Relaxed point defects in Fe3AlSi2 (P4/mmm)

Each is one defect in a periodic cell, named by the atoms that it adds and removes. Nearby atoms may have rearranged, and its site needn't be the most stable one. Unless it was free, the lattice is the bulk crystal's, which may come from another functional.

One interstitial B atom (Al12BFe36Si24), relaxed in r2SCAN with the lattice free:
73
Lattice="-5.5154 -8.2789 0 -5.5154 8.2789 0 5.5154 0 -8.4233" pbc="T T T"
Fe 0 -0.011 -8.406
Fe 2.762 -0.011 -8.406
Fe 0 2.768 -8.406
Fe 2.762 2.768 -8.406
Si -4.134 1.379 -7.503
Si -1.405 -6.9 -7.041
Si -1.39 -4.127 -7.023
Si 1.381 -4.118 -7.045
Si -4.134 -1.403 -7.045
Si -1.364 -1.394 -7.023
Si 1.381 -1.379 -7.005
Si -1.348 1.379 -7.041
Si 1.381 1.379 -6.997
Si 1.381 4.136 -7.005
Si -1.364 4.152 -7.023
Si -1.39 6.884 -7.023
Fe 0.037 -5.558 -5.747
Fe -2.738 -5.515 -5.728
Fe 0.003 -2.783 -5.737
Fe -2.756 -2.739 -5.737
Fe -5.478 0.036 -5.747
Fe -2.791 0.036 -5.747
Fe -0.015 -0.006 -5.728
Fe 2.777 -0.006 -5.728
B -4.134 1.379 -5.662
Fe -2.791 2.721 -5.747
Fe -0.015 2.764 -5.728
Fe -2.756 5.496 -5.737
Fe 0.003 5.54 -5.737
Al -4.134 -4.137 -4.223
Al -1.377 -4.137 -4.217
Al -6.892 -1.384 -4.217
Al -4.134 -1.379 -4.194
Al -1.377 -1.384 -4.217
Al 1.381 -1.384 -4.223
Al -6.893 1.379 -4.191
Al -1.376 1.379 -4.191
Al 1.381 1.379 -4.227
Al -4.134 4.137 -4.194
Al -1.377 4.142 -4.216
Al -4.134 1.379 -3.765
Fe -5.521 -5.51 -2.708
Fe -2.748 -5.51 -2.708
Fe -5.511 -2.753 -2.704
Fe -2.757 -2.753 -2.704
Fe -8.263 -0.012 -2.708
Fe -0.006 -0.012 -2.708
Fe -5.511 5.511 -2.704
Fe -2.757 5.511 -2.704
Fe -5.536 -0.029 -2.635
Fe -2.733 -0.029 -2.635
Fe -5.536 2.786 -2.635
Fe -2.733 2.786 -2.635
Si -4.134 -6.9 -1.526
Si -6.887 -4.106 -1.416
Si -4.134 -4.128 -1.444
Si -6.897 -1.415 -1.416
Si -4.134 -1.399 -1.389
Si -1.372 -1.415 -1.416
Si -6.897 1.379 -1.411
Si -1.372 1.379 -1.411
Si -6.897 4.173 -1.416
Si -4.134 4.156 -1.389
Si -4.134 6.885 -1.444
Si -4.134 1.379 -1.301
Fe -5.545 -5.485 -0.042
Fe -8.274 -2.753 -0.006
Fe -5.51 -2.768 -0.006
Fe -2.759 -2.768 -0.006
Fe -8.24 -0.036 -0.042
Fe -0.029 -0.036 -0.042
Fe -8.24 2.793 -0.042
Fe -5.51 5.526 -0.006
